Relaxed structures: amorphous La90Zr10 oxide

A learned potential made each cell by melting and quenching, and DFT then relaxed it at 0 K.

A cell of the glass, with its volume free (La36O62Zr4), relaxed in r2SCAN+rVV10:
102
Lattice="12.0207 0 0 0 12.0207 0 0 0 12.0207" pbc="T T T"
O 1.685 5.781 0.115
Zr 1.104 10.182 0.258
O 9.551 2.693 0.437
O 8.683 11.992 0.533
La 3.498 7.294 0.672
O 5.257 11.741 0.685
O 0.353 2.55 0.897
O 10.603 5.378 1.158
O 11.576 11.318 1.155
O 0.922 8.489 1.662
O 2.352 11.07 1.698
Zr 10.719 3.422 1.978
La 4.656 3.66 2.136
O 8.634 8.732 2.084
O 3.231 5.463 2.345
O 6.431 1.93 2.363
La 0.98 0.974 2.542
O 4.476 8.465 2.53
La 0.89 6.027 2.688
La 4.84 0.147 2.83
La 8.824 0.501 2.841
O 6.335 5.314 2.837
La 8.715 6.402 2.789
La 10.963 9.32 2.941
O 10.756 1.691 3.11
O 3.274 1.851 3.118
O 9.105 4.098 3.214
O 0.021 4.144 3.478
La 6.541 9.09 3.51
La 2.403 9.509 3.583
O 10.789 7.003 3.813
La 4.365 6.531 4.087
O 9.919 10.943 4.134
O 6.904 11.297 4.056
O 2.135 7.189 4.342
La 6.934 3.469 4.464
O 7.872 7.587 4.694
O 0.365 9.427 4.658
O 0.885 0.692 4.794
O 3.679 11.032 4.752
O 8.453 1.653 5.003
La 10.402 4.38 5.232
O 5.172 4.874 5.44
O 5.249 8.293 5.409
O 5.515 1.58 5.537
La 2.922 1.098 5.588
Zr 7.13 0.333 5.876
La 10.861 0.677 5.926
La 9.263 9.201 5.892
O 8.129 4.67 6.101
La 0.582 7.525 6.209
O 8.872 11.278 6.648
La 6.689 6.524 6.654
O 10.717 2.869 6.93
O 10.966 5.843 6.903
La 4.148 9.814 7.007
La 3.65 4.468 7.19
O 6.032 11.195 7.189
O 1.839 5.813 7.255
O 2.156 2.523 7.462
O 10.827 8.748 7.471
O 7.915 8.384 7.716
O 1.918 8.811 7.734
O 3.182 11.947 7.709
O 7.534 1.323 7.783
O 0.205 0.048 7.85
O 5.647 3.567 8.122
O 4.746 6.532 8.132
La 8.268 3.437 8.16
La 5.148 1.308 8.326
La 0.189 4.289 8.349
La 9.76 6.903 8.675
Zr 1.716 1.039 8.87
La 7.926 11.146 8.857
O 7.527 5.774 9.022
La 0.025 10.065 8.963
La 2.683 7.194 9.221
O 4.595 9.354 9.287
O 0.185 6.699 9.455
O 10.105 4.482 9.553
O 2.991 4.663 9.611
La 6.391 7.949 9.74
O 0.558 2.392 9.938
O 10.023 11.317 10.003
O 6.099 0.217 10.067
O 3.336 1.345 10.097
La 5.411 4.644 10.149
O 7.342 3.235 10.533
O 7.476 9.675 10.638
O 1.266 11.508 10.616
La 4.087 11.103 10.855
O 9.406 7.155 11.026
O 5.091 6.725 11.235
O 11.565 9.25 11.245
O 2.51 8.949 11.324
La 10.929 0.978 11.401
La 2.183 3.453 11.401
La 8.892 4.774 11.377
La 11.768 6.956 11.629
La 9.24 9.748 11.914
La 6.884 1.362 11.966
O 4.52 3.39 11.994

A cell of the glass, with its volume free (La36O62Zr4), relaxed in r2SCAN+rVV10:
102
Lattice="12.0507 0 0 0 12.0507 0 0 0 12.0507" pbc="T T T"
La 5.069 1.412 0.028
O 2.62 7.73 0.082
La 6.994 9.557 0.12
O 3.985 3.677 0.34
O 5.132 10.992 0.51
La 9.404 0.734 0.558
La 11.311 4.007 0.593
La 7.723 4.164 0.571
O 9.809 5.837 1.279
La 10.532 8.035 1.326
O 2.493 10.019 1.404
O 6.48 2.636 1.714
O 8.397 8.692 1.827
O 9.311 2.818 1.878
La 0.363 11.041 1.914
O 11.749 1.103 2.139
O 4.162 1.318 2.105
Zr 2.583 8.046 2.097
La 2.007 2.05 2.204
O 7.864 11.964 2.156
O 3.596 6.24 2.286
O 6.647 5.58 2.427
O 0.401 3.84 2.606
La 4.892 3.9 2.739
O 0.734 7.604 2.671
La 4.263 11.151 2.841
O 10.85 9.767 2.93
O 2.048 12.002 3.32
La 8.84 5.73 3.513
O 3.888 8.795 3.46
La 7.673 1.854 3.609
La 8.597 10.352 3.64
O 2.982 3.226 3.97
La 1.715 5.289 3.961
La 11.002 2.44 4.101
La 5.495 7.165 4.178
O 9.011 3.733 4.593
O 9.35 0.552 4.739
La 11.778 8.514 4.795
O 6.094 3.179 4.88
O 6.835 9.139 4.878
O 4.528 11.62 5.142
O 3.971 5.631 5.209
O 7.397 6.305 5.24
O 10.195 6.811 5.297
O 0.4 3.998 5.416
O 9.814 9.659 5.513
O 1.232 6.813 5.616
La 2.171 11.884 5.628
O 0.115 1.217 5.803
O 0.594 10.224 5.992
La 4.208 3.456 6.164
La 8.372 8.187 6.505
La 7.793 4.381 6.565
La 5.441 10.213 6.732
La 10.539 11.557 6.697
O 2.703 1.798 6.903
Zr 0.783 2.739 7.032
La 11.618 5.754 6.98
O 10.821 3.49 7.327
La 3.142 6.648 7.256
O 5.281 7.893 7.255
O 3.066 10.288 7.457
O 2.058 4.436 7.577
O 7.826 10.456 7.634
O 5.703 4.601 7.811
O 8.34 6.258 8.096
Zr 1.118 9.754 8.062
O 1.296 7.693 8.168
O 11.059 9.579 8.158
O 0.951 11.838 8.219
O 7.725 2.674 8.336
La 3.343 0.456 8.777
O 5.328 11.482 8.914
O 10.01 0.321 9.015
La 7.501 0.204 9.06
O 0.7 2.433 9.094
La 6.174 7.126 9.241
La 10.156 2.756 9.333
O 11.377 5.775 9.27
O 4.522 2.484 9.546
Zr 6.242 3.501 9.496
O 3.422 6.046 9.712
La 2.395 3.839 9.96
O 1.368 9.804 10.114
La 9.91 9.913 10.065
La 9.418 6.333 10.198
O 8.05 8.342 10.318
La 0.363 0.281 10.402
La 0.981 7.126 10.404
O 6.429 5.183 10.688
O 7.062 2.273 10.987
O 9.405 4.187 11.003
O 2.691 0.452 11.06
O 8.134 11.281 11.083
O 10.922 7.974 11.151
O 5.261 8.212 11.19
La 3.444 9.897 11.308
O 11.118 1.981 11.408
O 1.158 4.949 11.516
La 4.232 6.009 11.966
O 11.002 11.04 11.984
